Relaxed structures from a DFT study of the asymmetric 51.7° grain boundary (6 -8 5)/(2 0 -1) (Σ25) in fcc Ir

They can include metastable forms and reference structures, such as a clean host or a free molecule. Learned potentials proposed many of the starting structures, and made any amorphous part.

A form of the boundary (Ir172), relaxed in r2SCAN:
172
Lattice="7.1933 0 0.0016 1.0276 11.4891 -0.0121 1.9755 3.1454 30.2883" pbc="T T T"
Ir 4.11 5.745 0
Ir 6.669 4.863 0.183
Ir 2.059 4.003 0.395
Ir 4.626 3.106 0.559
Ir 7.196 2.249 0.74
Ir 2.559 1.383 0.868
Ir 5.139 0.506 1.064
Ir 1.536 11.117 1.189
Ir 4.106 10.257 1.343
Ir 6.698 9.376 1.526
Ir 2.067 8.504 1.68
Ir 4.618 7.634 1.841
Ir 7.202 6.759 2.007
Ir 2.573 5.888 2.238
Ir 5.131 5.005 2.417
Ir 7.687 4.144 2.606
Ir 3.086 3.257 2.796
Ir 5.646 2.396 3.024
Ir 1.025 1.498 3.108
Ir 3.582 0.663 3.259
Ir 7.201 11.265 3.466
Ir 2.586 10.373 3.604
Ir 5.135 9.513 3.696
Ir 7.771 8.654 3.925
Ir 3.1 7.786 4.071
Ir 5.674 6.905 4.211
Ir 1.024 6.016 4.444
Ir 3.6 5.149 4.679
Ir 6.134 4.278 4.872
Ir 1.532 3.35 4.951
Ir 6.691 1.661 5.415
Ir 2.067 0.767 5.522
Ir 4.137 2.581 5.477
Ir 5.499 11.338 5.545
Ir 8.332 10.474 5.867
Ir 6.198 8.802 5.993
Ir 4.168 7.27 6.347
Ir 1.567 7.944 6.438
Ir 6.673 6.276 6.592
Ir 1.906 5.211 6.76
Ir 3.741 9.895 6.947
Ir 4.606 4.66 7.231
Ir 1.438 2.508 7.422
Ir 6.739 11.758 7.587
Ir 4.075 2.27 8.223
Ir 2.063 11.465 8.232
Ir 7.134 4.502 8.367
Ir 6.074 9.24 8.408
Ir 2.972 6.835 8.468
Ir 2.524 4.317 9.129
Ir 5.59 6.64 9.053
Ir 1.502 8.894 9.054
Ir 4.594 11.244 9.086
Ir 6.667 2.051 9.154
Ir 2.058 1.796 9.962
Ir 5.072 4.07 9.964
Ir 8.127 6.375 10.029
Ir 4.079 8.682 9.995
Ir 7.211 10.98 10.006
Ir 4.593 1.56 10.831
Ir 6.663 8.432 10.838
Ir 2.543 10.736 10.82
Ir 7.674 3.859 10.886
Ir 3.562 6.137 10.886
Ir 7.178 1.33 11.701
Ir 3.043 3.615 11.731
Ir 6.094 5.909 11.704
Ir 2.013 8.219 11.676
Ir 5.123 10.543 11.691
Ir 5.616 3.396 12.564
Ir 1.506 5.697 12.581
Ir 4.597 7.989 12.557
Ir 7.684 10.274 12.584
Ir 3.563 12.575 12.569
Ir 8.186 3.164 13.441
Ir 7.155 7.755 13.449
Ir 3.056 10.057 13.415
Ir 6.136 12.359 13.426
Ir 4.071 5.45 13.466
Ir 3.558 2.93 14.299
Ir 6.636 5.234 14.285
Ir 2.531 7.538 14.267
Ir 5.614 9.837 14.253
Ir 8.701 12.13 14.265
Ir 6.127 2.704 15.145
Ir 2.007 5.005 15.138
Ir 5.102 7.301 15.146
Ir 4.076 11.898 15.146
Ir 8.196 9.597 15.154
Ir 1.502 2.472 16.026
Ir 4.589 4.764 16.038
Ir 7.673 7.064 16.024
Ir 3.567 9.368 16.006
Ir 6.645 11.672 15.992
Ir 3.048 6.847 16.843
Ir 6.132 9.152 16.825
Ir 2.017 11.438 16.85
Ir 4.067 2.243 16.865
Ir 7.147 4.545 16.876
Ir 6.641 2.027 17.723
Ir 2.52 4.328 17.708
Ir 5.607 6.612 17.734
Ir 8.698 8.905 17.711
Ir 4.588 11.206 17.727
Ir 5.08 4.059 18.6
Ir 8.19 6.383 18.616
Ir 4.11 8.693 18.588
Ir 7.16 10.987 18.56
Ir 3.026 13.272 18.59
Ir 6.642 8.465 19.405
Ir 2.529 10.742 19.405
Ir 7.66 3.865 19.472
Ir 3.54 6.169 19.454
Ir 5.611 13.042 19.46
Ir 2.992 3.622 20.286
Ir 6.124 5.92 20.297
Ir 2.077 8.227 20.262
Ir 5.132 10.532 20.327
Ir 8.145 12.806 20.329
Ir 3.536 12.551 21.137
Ir 5.609 3.358 21.205
Ir 8.701 5.708 21.237
Ir 4.613 7.962 21.238
Ir 7.679 10.285 21.162
Ir 7.231 7.767 21.823
Ir 4.129 5.362 21.883
Ir 3.069 10.1 21.925
Ir 8.141 3.137 22.06
Ir 6.128 12.332 22.068
Ir 3.465 2.844 22.705
Ir 8.765 12.094 22.87
Ir 5.597 9.942 23.06
Ir 6.462 4.707 23.344
Ir 8.297 9.391 23.531
Ir 3.53 8.326 23.7
Ir 8.636 6.658 23.854
Ir 6.036 7.332 23.944
Ir 4.005 5.8 24.298
Ir 1.872 4.128 24.424
Ir 4.704 3.264 24.746
Ir 6.066 12.021 24.815
Ir 8.136 13.835 24.77
Ir 3.512 12.94 24.876
Ir 8.672 11.252 25.34
Ir 4.069 10.324 25.419
Ir 6.603 9.453 25.612
Ir 9.179 8.586 25.847
Ir 4.529 7.696 26.08
Ir 7.103 6.816 26.22
Ir 2.432 5.948 26.367
Ir 5.068 5.089 26.595
Ir 7.617 4.229 26.688
Ir 3.003 3.337 26.825
Ir 6.621 13.939 27.032
Ir 9.178 13.104 27.184
Ir 4.558 12.206 27.268
Ir 7.117 11.345 27.495
Ir 2.516 10.458 27.685
Ir 5.072 9.597 27.874
Ir 7.63 8.714 28.053
Ir 3.001 7.843 28.284
Ir 5.586 6.968 28.45
Ir 8.137 6.098 28.612
Ir 3.505 5.225 28.765
Ir 6.097 4.345 28.949
Ir 8.667 3.485 29.102
Ir 5.064 14.096 29.227
Ir 7.644 13.219 29.423
Ir 3.007 12.353 29.551
Ir 5.577 11.496 29.733
Ir 8.144 10.599 29.897
Ir 3.534 9.738 30.108

A form of the boundary (Ir172), relaxed in r2SCAN:
172
Lattice="7.1933 0 0.0032 1.0276 11.4891 -0.01 2.2164 3.3179 30.3188" pbc="T T T"
Ir 4.11 5.745 0
Ir 6.668 4.861 0.179
Ir 2.058 3.997 0.386
Ir 4.627 3.1 0.554
Ir 7.198 2.248 0.737
Ir 2.562 1.372 0.87
Ir 5.139 0.508 1.068
Ir 1.532 11.119 1.196
Ir 4.105 10.258 1.35
Ir 6.692 9.382 1.531
Ir 2.06 8.509 1.682
Ir 4.615 7.637 1.841
Ir 7.202 6.758 2.002
Ir 2.571 5.881 2.225
Ir 5.134 5.001 2.406
Ir 7.687 4.147 2.599
Ir 3.083 3.246 2.774
Ir 5.646 2.39 3.02
Ir 1.025 1.504 3.115
Ir 3.586 0.665 3.295
Ir 7.194 11.278 3.487
Ir 2.587 10.38 3.618
Ir 5.127 9.518 3.719
Ir 7.757 8.67 3.938
Ir 3.099 7.78 4.051
Ir 5.694 6.91 4.194
Ir 1.031 6.022 4.443
Ir 3.604 5.109 4.623
Ir 6.143 4.278 4.866
Ir 1.53 3.376 4.955
Ir 6.7 1.686 5.396
Ir 2.055 0.792 5.532
Ir 4.138 2.569 5.522
Ir 5.428 11.29 5.615
Ir 8.336 10.483 5.857
Ir 6.156 8.791 6.018
Ir 4.166 7.118 6.279
Ir 1.583 7.971 6.398
Ir 6.694 6.279 6.589
Ir 2.05 5.285 6.753
Ir 4.702 4.635 7.206
Ir 1.579 2.585 7.428
Ir 3.719 9.508 7.442
Ir 6.825 11.826 7.569
Ir 2.186 11.546 8.184
Ir 4.19 2.318 8.262
Ir 7.269 4.574 8.375
Ir 6.233 9.302 8.434
Ir 3.073 7.002 8.491
Ir 2.647 4.421 9.137
Ir 5.72 6.705 9.091
Ir 1.594 9.005 9.061
Ir 4.719 11.31 9.115
Ir 6.791 2.121 9.153
Ir 2.178 1.865 9.978
Ir 5.193 4.147 9.966
Ir 8.251 6.451 10.035
Ir 4.231 8.784 10.035
Ir 7.333 11.082 10.008
Ir 2.66 10.84 10.843
Ir 4.719 1.654 10.858
Ir 7.8 3.944 10.897
Ir 3.69 6.222 10.888
Ir 6.789 8.512 10.868
Ir 7.298 1.419 11.715
Ir 3.168 3.706 11.736
Ir 6.224 5.996 11.713
Ir 2.136 8.312 11.69
Ir 5.25 10.635 11.713
Ir 5.742 3.487 12.577
Ir 1.627 5.781 12.593
Ir 4.709 8.075 12.576
Ir 7.805 10.361 12.595
Ir 3.688 12.666 12.584
Ir 3.175 10.146 13.43
Ir 6.26 12.448 13.448
Ir 8.312 3.253 13.457
Ir 4.192 5.543 13.472
Ir 7.279 7.843 13.464
Ir 3.683 3.021 14.309
Ir 6.757 5.323 14.3
Ir 2.653 7.627 14.278
Ir 5.736 9.924 14.269
Ir 8.824 12.22 14.279
Ir 6.253 2.795 15.161
Ir 2.133 5.095 15.15
Ir 5.225 7.39 15.16
Ir 8.318 9.684 15.17
Ir 4.198 11.985 15.16
Ir 1.627 2.559 16.042
Ir 7.797 7.153 16.042
Ir 3.694 9.457 16.021
Ir 6.767 11.759 16.012
Ir 4.714 4.855 16.052
Ir 6.259 9.237 16.849
Ir 4.191 2.332 16.873
Ir 7.275 4.633 16.891
Ir 3.172 6.937 16.857
Ir 2.139 11.527 16.864
Ir 6.762 2.113 17.737
Ir 2.646 4.418 17.726
Ir 5.741 6.705 17.745
Ir 8.824 8.998 17.728
Ir 4.709 11.293 17.744
Ir 5.201 4.145 18.608
Ir 8.314 6.467 18.631
Ir 4.227 8.784 18.608
Ir 7.283 11.073 18.585
Ir 3.152 13.36 18.606
Ir 6.761 8.557 19.433
Ir 2.651 10.836 19.424
Ir 7.791 3.939 19.478
Ir 3.662 6.267 19.453
Ir 5.732 13.125 19.463
Ir 3.117 3.697 20.313
Ir 6.22 5.996 20.286
Ir 2.199 8.328 20.286
Ir 8.272 12.914 20.343
Ir 5.257 10.632 20.355
Ir 5.731 3.469 21.206
Ir 4.731 8.074 21.23
Ir 7.804 10.359 21.183
Ir 3.66 12.658 21.167
Ir 8.857 5.775 21.26
Ir 7.377 7.777 21.83
Ir 4.217 5.477 21.887
Ir 3.182 10.206 21.946
Ir 8.265 3.234 22.137
Ir 6.26 12.461 22.059
Ir 3.625 2.953 22.752
Ir 6.731 5.271 22.879
Ir 8.871 12.194 22.893
Ir 5.749 10.144 23.115
Ir 8.401 9.495 23.568
Ir 3.757 8.5 23.732
Ir 8.867 6.808 23.923
Ir 6.284 7.661 24.042
Ir 4.295 5.989 24.303
Ir 2.114 4.296 24.464
Ir 5.023 3.49 24.706
Ir 6.313 12.211 24.799
Ir 8.396 13.987 24.788
Ir 3.75 13.093 24.925
Ir 8.921 11.404 25.366
Ir 4.307 10.502 25.454
Ir 6.847 9.671 25.698
Ir 9.42 8.758 25.878
Ir 4.757 7.87 26.127
Ir 7.352 6.999 26.27
Ir 2.694 6.11 26.382
Ir 5.324 5.261 26.602
Ir 7.864 4.4 26.703
Ir 3.257 3.501 26.834
Ir 6.865 14.115 27.025
Ir 9.425 13.276 27.206
Ir 4.804 12.389 27.301
Ir 7.368 11.533 27.547
Ir 2.763 10.632 27.722
Ir 5.317 9.779 27.914
Ir 7.879 8.898 28.096
Ir 3.249 8.022 28.319
Ir 5.836 7.142 28.48
Ir 8.391 6.27 28.639
Ir 3.759 5.397 28.79
Ir 6.346 4.522 28.971
Ir 8.919 3.66 29.125
Ir 5.311 14.272 29.253
Ir 7.889 13.407 29.451
Ir 3.253 12.532 29.584
Ir 5.823 11.679 29.767
Ir 8.393 10.783 29.934
Ir 3.782 9.918 30.141

A form of the boundary (Ir172), relaxed in r2SCAN:
172
Lattice="7.1933 0 0.0025 1.0276 11.4891 -0.0116 2.132 2.9482 30.3032" pbc="T T T"
Ir 4.11 5.745 0
Ir 6.669 4.864 0.176
Ir 2.057 3.994 0.374
Ir 4.626 3.109 0.554
Ir 7.187 2.25 0.738
Ir 2.556 1.381 0.858
Ir 5.139 0.506 1.048
Ir 1.541 11.11 1.207
Ir 4.106 10.257 1.348
Ir 6.689 9.376 1.539
Ir 2.064 8.5 1.69
Ir 4.618 7.633 1.857
Ir 7.202 6.755 2.009
Ir 2.577 5.89 2.246
Ir 5.138 5.003 2.411
Ir 7.696 4.144 2.601
Ir 3.086 3.259 2.788
Ir 5.647 2.4 3.01
Ir 1.027 1.506 3.105
Ir 3.583 0.673 3.249
Ir 7.198 11.269 3.427
Ir 2.569 10.387 3.588
Ir 5.131 9.519 3.737
Ir 7.744 8.633 3.931
Ir 3.093 7.776 4.114
Ir 5.689 6.891 4.215
Ir 1.031 6.024 4.458
Ir 3.607 5.124 4.665
Ir 1.538 3.372 4.948
Ir 6.148 4.259 4.879
Ir 6.712 1.671 5.439
Ir 4.142 2.564 5.438
Ir 2.07 0.768 5.533
Ir 5.587 11.385 5.528
Ir 8.261 10.484 5.836
Ir 6.176 8.779 6.035
Ir 3.584 9.724 6.027
Ir 4.187 7.128 6.371
Ir 1.588 7.905 6.483
Ir 6.67 6.234 6.607
Ir 1.946 5.204 6.775
Ir 4.675 4.56 7.24
Ir 1.504 2.45 7.418
Ir 6.805 11.664 7.62
Ir 2.235 11.279 8.126
Ir 4.134 2.169 8.211
Ir 7.203 4.426 8.365
Ir 6.179 9.129 8.432
Ir 3.039 6.79 8.506
Ir 2.591 4.231 9.122
Ir 5.661 6.551 9.094
Ir 1.577 8.816 9.101
Ir 4.696 11.12 9.12
Ir 6.742 1.959 9.157
Ir 2.126 1.683 9.934
Ir 5.141 3.962 9.952
Ir 8.202 6.277 10.049
Ir 4.163 8.61 9.998
Ir 7.305 10.884 10.019
Ir 4.667 1.464 10.833
Ir 2.634 10.654 10.81
Ir 7.747 3.761 10.886
Ir 3.641 6.038 10.893
Ir 6.745 8.331 10.872
Ir 7.262 1.233 11.703
Ir 3.112 3.516 11.727
Ir 6.169 5.804 11.716
Ir 2.099 8.125 11.694
Ir 5.21 10.447 11.705
Ir 5.684 3.287 12.558
Ir 1.584 5.599 12.589
Ir 4.677 7.889 12.575
Ir 7.769 10.18 12.595
Ir 3.642 12.481 12.573
Ir 8.263 3.068 13.443
Ir 3.142 9.963 13.421
Ir 6.218 12.261 13.432
Ir 4.148 5.348 13.468
Ir 7.236 7.655 13.459
Ir 3.635 2.832 14.304
Ir 6.711 5.131 14.298
Ir 2.611 7.438 14.277
Ir 5.698 9.741 14.263
Ir 8.782 12.033 14.274
Ir 2.085 4.907 15.144
Ir 6.206 2.603 15.152
Ir 5.182 7.203 15.153
Ir 8.279 9.499 15.162
Ir 4.158 11.802 15.154
Ir 1.581 2.373 16.031
Ir 4.666 4.665 16.043
Ir 7.753 6.968 16.028
Ir 3.652 9.275 16.007
Ir 6.729 11.574 16.001
Ir 3.128 6.751 16.847
Ir 6.215 9.058 16.837
Ir 4.146 2.144 16.874
Ir 7.221 4.443 16.885
Ir 2.1 11.338 16.863
Ir 6.722 1.925 17.732
Ir 2.594 4.226 17.71
Ir 5.687 6.517 17.73
Ir 8.78 8.806 17.716
Ir 4.679 11.119 17.748
Ir 5.154 3.959 18.601
Ir 8.265 6.281 18.612
Ir 4.194 8.602 18.59
Ir 7.251 10.889 18.579
Ir 3.101 13.172 18.603
Ir 3.618 6.074 19.434
Ir 6.722 8.368 19.413
Ir 2.616 10.645 19.419
Ir 7.73 3.752 19.495
Ir 5.696 12.941 19.473
Ir 3.058 3.522 20.287
Ir 6.201 5.796 20.307
Ir 2.161 8.129 20.256
Ir 5.222 10.444 20.354
Ir 8.238 12.723 20.371
Ir 3.622 12.446 21.149
Ir 5.667 3.286 21.186
Ir 8.786 5.589 21.205
Ir 4.702 7.854 21.212
Ir 7.773 10.175 21.183
Ir 7.325 7.616 21.8
Ir 4.184 5.277 21.873
Ir 3.16 9.979 21.94
Ir 6.229 12.237 22.094
Ir 8.128 3.127 22.179
Ir 3.558 2.742 22.685
Ir 8.86 11.955 22.888
Ir 5.688 9.846 23.066
Ir 8.418 9.201 23.531
Ir 3.693 8.171 23.698
Ir 8.776 6.501 23.823
Ir 6.177 7.277 23.935
Ir 6.78 4.682 24.278
Ir 4.188 5.626 24.271
Ir 2.103 3.922 24.469
Ir 4.777 3.021 24.777
Ir 8.293 13.638 24.772
Ir 6.221 11.842 24.868
Ir 3.651 12.734 24.867
Ir 4.216 10.147 25.426
Ir 8.825 11.033 25.358
Ir 6.756 9.282 25.641
Ir 9.333 8.382 25.848
Ir 4.674 7.515 26.09
Ir 7.271 6.629 26.192
Ir 2.62 5.773 26.375
Ir 5.233 4.887 26.569
Ir 7.794 4.019 26.717
Ir 3.165 3.137 26.879
Ir 6.78 13.732 27.057
Ir 9.337 12.9 27.201
Ir 4.717 12.005 27.295
Ir 7.277 11.147 27.518
Ir 2.667 10.262 27.704
Ir 5.226 9.402 27.895
Ir 7.786 8.516 28.06
Ir 3.161 7.651 28.297
Ir 5.746 6.773 28.449
Ir 8.3 5.906 28.616
Ir 3.675 5.03 28.766
Ir 6.257 4.149 28.957
Ir 8.822 3.295 29.098
Ir 5.224 13.899 29.257
Ir 7.807 13.025 29.447
Ir 3.176 12.156 29.568
Ir 5.738 11.297 29.751
Ir 8.307 10.411 29.932
Ir 3.695 9.542 30.13
